Relaxed crystal structures

Hg2Cd2Te3Se (Pmm2), relaxed in r2SCAN+rVV10:
{"group": "Pmm2", "cell": {"a": 4.552, "b": 9.099, "c": 6.39}, "sites": [["Cd", "1a", 0, 0, 0], ["Cd", "1b", 0, 0.5, 0.0414], ["Hg", "2h", 0.5, 0.2586, 0.5042], ["Te", "1c", 0.5, 0, 0.259], ["Te", "2g", 0, 0.2589, 0.7632], ["Se", "1d", 0.5, 0.5, 0.2602]]}

Cd3TeSe2 (P3m1), relaxed in r2SCAN+rVV10:
{"group": "P3m1", "cell": {"a": 4.412, "c": 10.812}, "sites": [["Cd", "1a", 0, 0, 0], ["Te", "1a", 0, 0, 0.2606], ["Cd", "1b", "1/3", "2/3", 0.362], ["Se", "1b", "1/3", "2/3", 0.6057], ["Cd", "1c", "2/3", "1/3", 0.6798], ["Se", "1c", "2/3", "1/3", 0.9247]]}

Cd2ZnTeSe2 (P3m1), relaxed in r2SCAN+rVV10:
{"group": "P3m1", "cell": {"a": 4.31, "c": 10.547}, "sites": [["Cd", "1a", 0, 0, 0], ["Te", "1a", 0, 0, 0.2668], ["Zn", "1b", "1/3", "2/3", 0.3492], ["Se", "1b", "1/3", "2/3", 0.5806], ["Cd", "1c", "2/3", "1/3", 0.6642], ["Se", "1c", "2/3", "1/3", 0.9144]]}

ZnIn2As2Te (P3m1), relaxed in r2SCAN+rVV10:
{"group": "P3m1", "cell": {"a": 4.301, "c": 10.549}, "sites": [["In", "1a", 0, 0, 0], ["Te", "1a", 0, 0, 0.2687], ["Zn", "1b", "1/3", "2/3", 0.3583], ["As", "1b", "1/3", "2/3", 0.5869], ["In", "1c", "2/3", "1/3", 0.6675], ["As", "1c", "2/3", "1/3", 0.9199]]}

ZnIn2As2Te (P3m1), relaxed in r2SCAN+rVV10:
{"group": "P3m1", "cell": {"a": 4.303, "c": 21.084}, "sites": [["In", "1a", 0, 0, 0], ["Te", "1a", 0, 0, 0.1346], ["Zn", "1b", "1/3", "2/3", 0.1787], ["Te", "1b", "1/3", "2/3", 0.3011], ["Zn", "1c", "2/3", "1/3", 0.3459], ["As", "1c", "2/3", "1/3", 0.4602], ["In", "1a", 0, 0, 0.5004], ["As", "1a", 0, 0, 0.6267], ["In", "1b", "1/3", "2/3", 0.6669], ["As", "1b", "1/3", "2/3", 0.7932], ["In", "1c", "2/3", "1/3", 0.8336], ["As", "1c", "2/3", "1/3", 0.96]]}

Cd3TeSe2 (P3m1), relaxed in r2SCAN+rVV10:
{"group": "P3m1", "cell": {"a": 4.412, "c": 21.605}, "sites": [["Cd", "1a", 0, 0, 0], ["Te", "1a", 0, 0, 0.1304], ["Cd", "1b", "1/3", "2/3", 0.1813], ["Te", "1b", "1/3", "2/3", 0.3109], ["Cd", "1c", "2/3", "1/3", 0.3616], ["Se", "1c", "2/3", "1/3", 0.4835], ["Cd", "1a", 0, 0, 0.5206], ["Se", "1a", 0, 0, 0.6431], ["Cd", "1b", "1/3", "2/3", 0.6803], ["Se", "1b", "1/3", "2/3", 0.8028], ["Cd", "1c", "2/3", "1/3", 0.8399], ["Se", "1c", "2/3", "1/3", 0.9624]]}

Tl2Te (P-3m1), relaxed in r2SCAN+rVV10:
{"group": "P-3m1", "cell": {"a": 4.81, "c": 5.168}, "sites": [["Te", "1a", 0, 0, 0], ["Tl", "2d", "1/3", "2/3", 0.3173]]}

Cd3TeSe2 (I-4m2), relaxed in r2SCAN+rVV10:
{"group": "I-4m2", "cell": {"a": 4.424, "c": 18.618}, "sites": [["Te", "2a", 0, 0, 0], ["Cd", "4f", 0, 0.5, 0.0918], ["Se", "4e", 0, 0, 0.3289], ["Cd", "2d", 0, 0.5, 0.75]]}

BeSi4Te (P3m1), relaxed in r2SCAN+rVV10:
{"group": "P3m1", "cell": {"a": 3.885, "c": 9.56}, "sites": [["Si", "1a", 0, 0, 0], ["Te", "1a", 0, 0, 0.2708], ["Be", "1b", "1/3", "2/3", 0.3615], ["Si", "1b", "1/3", "2/3", 0.5938], ["Si", "1c", "2/3", "1/3", 0.6753], ["Si", "1c", "2/3", "1/3", 0.9221]]}

BeSi2Te (R3m), relaxed in r2SCAN+rVV10:
{"group": "R3m", "cell": {"a": 3.902, "c": 19.317}, "sites": [["Si", "3a", 0, 0, 0], ["Te", "3a", 0, 0, 0.1348], ["Be", "3a", 0, 0, 0.5126], ["Si", "3a", 0, 0, 0.6282]]}

CdIn2As2Te (P3m1), relaxed in r2SCAN+rVV10:
{"group": "P3m1", "cell": {"a": 4.37, "c": 10.918}, "sites": [["In", "1a", 0, 0, 0], ["Te", "1a", 0, 0, 0.2587], ["Cd", "1b", "1/3", "2/3", 0.3698], ["As", "1b", "1/3", "2/3", 0.6074], ["In", "1c", "2/3", "1/3", 0.6819], ["As", "1c", "2/3", "1/3", 0.9261]]}
